Relaxed point defects in GaCsAl2Sb2Se2 (I-4m2)

Each is one defect in a periodic cell, named by the atoms that it adds and removes. Nearby atoms may have rearranged, and its site needn't be the most stable one. Unless it was free, the lattice is the bulk crystal's, which may come from another functional.

One Se vacancy (Al18Cs9Ga9Sb18Se17, charge +2), relaxed in r2SCAN+rVV10:
71
Lattice="12.5195 0 0 0 12.5195 0 6.2598 6.2598 13.4763" pbc="T T T"
Ga 12.517 0.04 0.032
Ga 12.516 4.125 0.032
Ga 4.191 4.206 0.062
Ga 8.32 4.207 0.052
Ga 4.196 12.479 0.068
Ga 8.319 12.48 0.06
Sb 12.52 6.262 1.521
Sb 12.523 10.418 1.519
Sb 4.181 2.082 1.57
Sb 8.348 2.085 1.563
Sb 12.52 2.081 1.605
Sb 4.183 6.304 1.579
Sb 8.337 6.301 1.58
Sb 4.188 10.378 1.584
Sb 8.342 10.379 1.579
Al 2.076 6.249 3.124
Al 10.449 6.249 3.123
Al 2.078 10.416 3.124
Al 10.454 10.413 3.123
Al 2.109 2.073 3.154
Al 6.268 2.076 3.153
Al 10.418 2.074 3.155
Al 6.261 6.261 3.175
Al 6.267 10.404 3.175
Se 2.11 4.165 4.474
Se 6.281 4.167 4.496
Se 10.457 4.166 4.474
Se 2.082 8.332 4.478
Se 10.481 8.33 4.478
Se 2.111 12.5 4.474
Se 6.283 12.501 4.491
Se 10.458 12.5 4.469
Se 6.277 8.334 4.562
Cs 4.123 6.247 6.676
Cs 8.415 6.244 6.669
Cs 12.524 6.225 6.661
Cs 4.127 10.451 6.678
Cs 8.411 10.453 6.671
Cs 12.526 10.48 6.658
Cs 4.193 14.613 6.723
Cs 8.351 14.613 6.722
Cs 12.529 14.614 6.707
Se 10.426 4.224 8.944
Se 14.588 4.222 8.943
Se 10.535 8.37 8.942
Se 14.465 8.369 8.937
Se 10.426 12.512 8.942
Se 14.59 12.513 8.939
Se 6.248 4.348 8.956
Se 6.246 12.398 8.951
Al 8.356 12.533 10.267
Al 12.508 12.519 10.297
Al 16.658 12.532 10.27
Al 8.357 16.698 10.27
Al 12.508 16.701 10.3
Al 16.657 16.696 10.27
Al 12.503 8.349 10.373
Al 15.924 8.348 10.764
Al 9.077 8.351 10.769
Sb 12.511 6.237 11.931
Sb 16.683 6.195 11.943
Sb 8.344 10.51 11.942
Sb 12.508 10.459 11.928
Sb 16.686 10.501 11.935
Sb 8.335 14.612 11.858
Sb 12.515 14.607 11.87
Sb 16.694 14.612 11.859
Sb 8.352 6.193 11.95
Ga 6.257 14.601 13.424
Ga 10.43 14.604 13.428
Ga 14.602 14.601 13.428

One Se vacancy (Al18Cs9Ga9Sb18Se17, charge -2), relaxed in r2SCAN+rVV10:
71
Lattice="12.5195 0 0 0 12.5195 0 6.2598 6.2598 13.4763" pbc="T T T"
Ga 4.168 8.34 0.038
Ga 8.348 8.342 0.046
Ga 12.516 8.343 0.027
Sb 12.521 2.081 1.534
Sb 12.52 6.212 1.536
Sb 12.522 10.469 1.537
Sb 4.185 2.081 1.579
Sb 8.341 2.08 1.583
Sb 4.18 6.238 1.59
Sb 8.345 6.237 1.595
Sb 4.18 10.444 1.584
Sb 8.341 10.446 1.593
Al 2.082 2.074 3.133
Al 10.45 2.078 3.138
Al 2.076 6.237 3.142
Al 10.451 6.236 3.147
Al 2.079 10.429 3.142
Al 10.451 10.431 3.144
Al 6.263 2.078 3.176
Al 6.264 6.245 3.19
Al 6.258 10.429 3.187
Se 2.105 4.153 4.509
Se 6.284 4.163 4.546
Se 10.464 4.155 4.515
Se 6.258 8.34 4.55
Se 10.479 8.333 4.483
Se 14.597 8.331 4.481
Se 2.104 12.511 4.509
Se 6.281 12.506 4.542
Se 10.463 12.513 4.509
Cs 4.128 6.288 6.784
Cs 8.399 6.284 6.776
Cs 12.521 6.275 6.783
Cs 4.139 10.42 6.797
Cs 8.392 10.424 6.786
Cs 12.522 10.437 6.782
Cs 4.188 14.614 6.806
Cs 8.349 14.614 6.808
Cs 12.53 14.615 6.769
Se 10.524 8.367 8.921
Se 14.484 8.374 8.924
Se 6.245 4.25 9.022
Se 6.243 12.482 9.023
Se 10.43 12.561 9.022
Se 14.588 12.561 9.017
Se 10.429 16.693 9.019
Se 14.586 16.694 9.015
Al 8.114 8.344 9.894
Al 16.904 8.347 9.898
Al 12.506 8.354 10.247
Al 8.342 12.471 10.399
Al 12.511 12.501 10.379
Al 16.671 12.47 10.403
Al 8.343 16.747 10.397
Al 12.511 16.716 10.38
Al 16.671 16.749 10.401
Sb 8.358 6.405 11.832
Sb 16.676 6.407 11.838
Sb 8.357 10.288 11.83
Sb 16.677 10.286 11.834
Sb 12.516 6.305 11.926
Sb 12.517 10.394 11.93
Sb 8.342 14.606 11.934
Sb 12.517 14.606 11.948
Sb 16.687 14.608 11.935
Ga 6.261 6.27 13.384
Ga 6.26 10.416 13.384
Ga 10.399 6.265 13.453
Ga 14.636 6.263 13.455
Ga 10.399 10.424 13.456
Ga 14.64 10.422 13.457

One Se vacancy (Al18Cs9Ga9Sb18Se17, charge +1, atomic moments summing to 0.3 μB), relaxed in r2SCAN+rVV10:
71
Lattice="12.5195 0 0 0 12.5195 0 6.2598 6.2598 13.4763" pbc="T T T"
Ga 4.175 4.188 0.033
Ga 8.319 4.202 0.045
Ga 4.181 12.495 0.036
Ga 8.325 12.491 0.043
Sb 12.531 6.247 1.525
Sb 12.534 10.438 1.527
Sb 4.189 2.081 1.569
Sb 8.352 2.085 1.568
Sb 12.53 2.081 1.584
Sb 4.185 6.278 1.579
Sb 8.341 6.293 1.586
Sb 4.19 10.404 1.583
Sb 8.345 10.399 1.586
Al 2.111 2.072 3.149
Al 10.435 2.074 3.149
Al 2.084 6.248 3.134
Al 10.457 6.245 3.124
Al 2.088 10.415 3.134
Al 10.46 10.419 3.126
Al 6.27 2.078 3.161
Al 6.261 6.26 3.18
Al 6.266 10.415 3.18
Se 2.112 4.161 4.484
Se 6.293 4.167 4.51
Se 10.459 4.163 4.48
Se 2.089 8.331 4.492
Se 10.486 8.331 4.472
Se 2.11 12.502 4.485
Se 6.296 12.506 4.509
Se 10.461 12.504 4.478
Se 6.284 8.338 4.561
Cs 4.141 6.247 6.707
Cs 12.52 6.229 6.687
Cs 8.423 6.268 6.724
Cs 8.415 10.431 6.727
Cs 4.146 10.451 6.706
Cs 12.522 10.478 6.683
Cs 4.194 14.61 6.729
Cs 8.356 14.612 6.749
Cs 12.525 14.612 6.722
Se 10.566 8.368 8.916
Se 14.491 8.367 8.949
Se 10.424 4.205 8.966
Se 14.589 4.211 8.959
Se 6.246 4.303 8.974
Se 6.246 12.433 8.973
Se 10.423 12.529 8.962
Se 14.587 12.522 8.958
Al 8.566 8.347 10.258
Al 8.352 12.506 10.324
Al 12.501 12.517 10.317
Al 16.662 12.532 10.289
Al 8.352 16.719 10.325
Al 12.503 16.699 10.318
Al 16.663 16.689 10.289
Al 12.475 8.348 10.367
Al 16.013 8.352 10.72
Sb 12.515 6.244 11.929
Sb 16.703 6.201 11.946
Sb 8.39 6.294 11.889
Sb 8.383 10.403 11.883
Sb 12.511 10.449 11.929
Sb 8.339 14.61 11.881
Sb 12.512 14.606 11.892
Sb 16.694 14.608 11.886
Sb 16.7 10.5 11.951
Ga 6.319 6.295 13.471
Ga 6.317 10.39 13.471
Ga 6.264 14.606 13.45
Ga 10.427 14.605 13.459
Ga 14.599 14.608 13.45

One Se vacancy (Al36Cs18Ga18Sb36Se35), relaxed in r2SCAN+rVV10:
143
Lattice="-2.0866 -10.4329 13.4763 10.4329 2.0866 13.4763 -6.2598 10.4329 13.4763" pbc="T T T"
Se 2.096 0.005 4.492
Cs 0.014 -2.09 6.727
Cs 0.014 2.086 6.73
Se -1.952 0.001 8.964
Se 2.144 -0.002 8.975
Se -2.077 4.186 8.983
Al -0.009 -4.167 10.33
Al 0.073 0.002 10.33
Al 4.206 0.005 10.33
Al -0.005 4.165 10.336
Sb -0.046 -6.246 11.927
Sb 0.018 -2.083 11.918
Sb 4.19 -2.088 11.905
Sb 0.021 2.083 11.925
Sb 4.182 2.089 11.917
Sb 8.341 2.077 11.917
Sb -4.166 6.252 11.913
Sb 0.003 6.259 11.91
Ga -2.121 -6.239 13.508
Ga 2.053 -6.244 13.487
Ga -2.075 -2.076 13.488
Ga 2.101 -2.083 13.473
Ga -2.077 2.093 13.483
Ga 2.099 2.094 13.486
Ga 6.261 2.083 13.484
Ga 10.41 2.083 13.505
Ga -2.084 6.248 13.479
Sb 2.08 -4.159 15.048
Sb 2.087 0.003 15.045
Sb 6.262 -0.014 15.026
Sb 2.095 4.182 15.046
Sb 6.268 4.18 15.035
Sb -6.262 8.335 15.05
Sb -2.094 8.333 15.048
Sb -2.088 -8.339 15.052
Sb -2.091 -4.153 15.066
Sb -2.079 0.013 15.059
Sb -2.072 4.171 15.061
Al 0.004 -8.342 16.622
Al -4.186 -4.159 16.634
Al -0.003 -4.163 16.639
Al 4.196 -4.192 16.593
Al -4.178 0.006 16.63
Al 0.007 0.005 16.642
Al 4.183 -0.008 16.612
Al 8.34 -0.009 16.618
Al -4.174 4.177 16.627
Al 0.017 4.186 16.64
Al 4.187 4.177 16.617
Al 8.346 4.175 16.628
Al -4.178 8.346 16.633
Al 0.02 8.362 16.599
Se 4.194 -2.109 17.944
Se -4.157 -6.256 17.971
Se 0.014 -6.258 17.972
Se 4.177 -6.266 17.954
Se -4.175 -2.073 17.993
Se 0.004 -2.077 17.997
Se 8.337 -2.103 17.95
Se -4.185 2.096 17.992
Se 0.017 2.096 18.007
Se 4.212 2.082 17.95
Se 8.367 2.079 17.961
Se -4.162 6.262 17.987
Se 0.022 6.281 17.97
Se 4.182 6.272 17.955
Cs 2.088 -8.346 20.21
Cs -2.087 -4.165 20.2
Cs 6.235 -4.168 20.218
Cs 2.08 -4.15 20.23
Cs -2.098 0.019 20.232
Cs 2.186 0.011 20.225
Cs 6.326 -0.012 20.216
Cs -6.336 4.2 20.16
Cs -2.099 4.164 20.221
Cs 2.191 4.157 20.218
Cs 6.321 4.182 20.211
Cs -2.07 8.345 20.201
Cs 2.103 8.328 20.223
Se -4.189 -2.059 22.434
Se -4.449 2.092 22.44
Se 4.413 2.088 22.382
Se -4.186 6.237 22.436
Se 4.132 -6.263 22.459
Se -0.011 -6.243 22.459
Se 4.187 -2.1 22.466
Se 8.351 -2.097 22.458
Se -0.008 -2.003 22.461
Se -0.002 6.179 22.457
Se 4.194 6.273 22.461
Se 0.025 10.423 22.458
Al 2.019 2.085 23.356
Al 2.06 -6.252 23.816
Al 6.178 -6.258 23.827
Al -6.265 -2.093 23.807
Al -2.107 -2.111 23.768
Al 6.263 -2.069 23.821
Al 2.103 -2.038 23.837
Al -6.502 2.09 23.842
Al 6.378 2.088 23.756
Al 2.112 6.203 23.831
Al 6.27 6.24 23.816
Al -2.102 6.281 23.765
Al 2.103 10.422 23.81
Al -2.839 2.088 24.157
Sb 2.148 0.149 25.265
Sb 2.151 4.02 25.266
Sb 2.082 -4.155 25.384
Sb 6.243 -4.163 25.397
Sb -2.083 -0.051 25.392
Sb -6.297 -0.009 25.4
Sb 6.291 0.027 25.388
Sb 6.286 4.148 25.39
Sb -2.086 4.225 25.394
Sb 2.108 8.323 25.374
Ga 0.102 0.043 26.877
Ga 4.166 0.013 26.914
Ga 0.102 4.128 26.874
Ga 4.163 4.163 26.92
Ga 0.023 8.332 26.934
Ga 0.003 -4.167 26.951
Ga 4.162 -4.156 26.961
Ga -4.199 -0.013 26.964
Ga 4.181 8.337 26.956
Sb 4.173 -2.061 28.512
Sb 0.006 -2.046 28.466
Sb -4.169 2.088 28.508
Sb 0.002 2.088 28.488
Sb 4.184 2.088 28.509
Sb 0.009 6.218 28.458
Sb 4.183 6.244 28.51
Al 2.08 -2.078 30.077
Al -2.076 2.087 30.082
Al 2.087 2.085 30.074
Al 2.081 6.247 30.068
Se -2.08 0.006 31.43
Se 2.065 0.002 31.434
Se 2.063 4.169 31.433
Cs 4.093 2.063 33.633
Cs 4.163 -2.096 33.68
Cs -0.02 2.078 33.674
Se 2.095 0.007 35.93
Se 1.957 4.175 35.909

One Se vacancy (Al36Cs18Ga18Sb36Se35, charge -1, atomic moments summing to 0.3 μB), relaxed in r2SCAN+rVV10:
143
Lattice="-2.0866 -10.4329 13.4763 10.4329 2.0866 13.4763 -6.2598 10.4329 13.4763" pbc="T T T"
Se 2.096 0.002 4.497
Cs 0.019 -2.095 6.727
Cs 0.027 2.094 6.729
Se -1.939 -0.001 8.955
Se 2.149 0.007 8.969
Se -2.08 4.176 8.976
Al -0.006 -4.175 10.332
Al 0.08 0.001 10.325
Al 4.205 0.003 10.332
Al -0.011 4.171 10.336
Sb -0.042 -6.261 11.917
Sb 0.016 -2.083 11.917
Sb 4.181 -2.092 11.904
Sb 0.012 2.083 11.922
Sb 4.172 2.091 11.919
Sb 8.333 2.082 11.918
Sb -4.168 6.256 11.91
Sb -0.002 6.268 11.907
Ga -2.112 -6.239 13.494
Ga -2.082 -2.08 13.481
Ga 2.097 -2.092 13.479
Ga -2.089 2.096 13.48
Ga 2.089 2.092 13.49
Ga 6.255 2.079 13.485
Ga 10.417 2.08 13.493
Ga -2.085 6.26 13.479
Sb -2.087 -8.34 15.045
Sb 2.082 -4.179 15.04
Sb 2.081 -0.002 15.048
Sb 6.261 -0.019 15.029
Sb 2.09 4.181 15.05
Sb 6.266 4.177 15.037
Sb -6.259 8.334 15.047
Sb -2.092 8.353 15.036
Sb -2.091 -4.155 15.063
Sb -2.084 0.01 15.053
Sb -2.076 4.177 15.055
Al 0.006 -8.342 16.621
Al -4.187 -4.159 16.63
Al 0.003 -4.161 16.634
Al 4.193 -4.196 16.586
Al -4.182 0.005 16.626
Al -0.002 0.007 16.643
Al 4.18 -0.009 16.611
Al 8.343 -0.009 16.616
Al -4.177 4.171 16.625
Al 0.008 4.184 16.642
Al 4.183 4.176 16.618
Al 8.349 4.175 16.626
Al -4.169 8.343 16.628
Al 0.013 8.359 16.598
Se 4.189 -2.109 17.942
Se 8.328 -2.106 17.941
Se -4.16 -6.256 17.973
Se 0.013 -6.253 17.977
Se 4.173 -6.268 17.954
Se -4.176 -2.075 17.99
Se 0.005 -2.074 17.996
Se -4.187 2.092 17.984
Se 0.014 2.095 18.008
Se 4.203 2.081 17.955
Se 8.361 2.08 17.966
Se -4.162 6.257 17.983
Se 0.014 6.277 17.972
Se 4.173 6.273 17.953
Cs 2.091 -8.342 20.2
Cs -2.081 -4.156 20.222
Cs 2.084 -4.153 20.221
Cs 6.226 -4.164 20.202
Cs 2.177 0.004 20.21
Cs 6.314 -0.017 20.203
Cs -6.329 4.196 20.179
Cs 2.17 4.157 20.213
Cs 6.317 4.174 20.203
Cs -2.068 8.341 20.215
Cs 2.082 8.333 20.226
Cs -2.103 0.052 20.271
Cs -2.108 4.138 20.267
Se 4.114 -6.266 22.45
Se -4.186 -2.08 22.447
Se -4.488 2.094 22.396
Se 4.435 2.08 22.376
Se -4.184 6.26 22.448
Se -0.017 -6.247 22.456
Se 4.183 -2.107 22.462
Se 8.347 -2.091 22.455
Se -0.005 -2.015 22.459
Se -0.001 6.189 22.459
Se 4.191 6.274 22.456
Se 0.021 10.423 22.455
Al 2.021 2.084 23.334
Al -2.401 2.091 23.661
Al 6.392 2.084 23.746
Al 6.169 -6.258 23.815
Al 2.053 -6.249 23.815
Al -6.264 -2.082 23.808
Al -2.099 -2.067 23.806
Al 6.261 -2.072 23.814
Al 2.094 -2.033 23.834
Al -6.464 2.091 23.799
Al -2.096 6.243 23.805
Al 2.104 6.197 23.829
Al 6.266 6.243 23.811
Al 2.101 10.424 23.811
Sb -2.115 0.055 25.331
Sb 2.124 0.153 25.262
Sb 2.13 4.014 25.261
Sb -2.116 4.123 25.333
Sb 2.073 -4.152 25.385
Sb 6.237 -4.165 25.395
Sb -6.295 0.008 25.39
Sb 6.281 0.025 25.382
Sb 6.278 4.147 25.38
Sb 2.098 8.32 25.373
Ga 0.042 0.033 26.835
Ga 0.045 4.128 26.831
Ga -4.181 0.004 26.932
Ga 4.145 0.015 26.902
Ga -4.184 4.173 26.93
Ga 4.148 4.158 26.905
Ga 0.013 8.328 26.936
Ga -0.008 -4.165 26.955
Ga 4.156 -4.156 26.961
Ga 4.176 8.335 26.951
Sb 0.003 6.205 28.445
Sb 4.168 -2.058 28.508
Sb -0.003 -2.039 28.458
Sb -4.177 2.089 28.504
Sb -0.002 2.083 28.462
Sb 4.179 2.086 28.502
Sb 4.181 6.238 28.502
Al 2.07 -2.074 30.069
Al -2.075 2.084 30.066
Al 2.075 2.083 30.06
Al 2.075 6.24 30.057
Se -2.088 0.005 31.433
Se 2.057 0.002 31.43
Se 2.057 4.167 31.425
Cs 4.17 -2.087 33.682
Cs -0.034 2.081 33.673
Cs 4.106 2.076 33.654
Se 2.087 0.006 35.927
Se 1.934 4.176 35.91
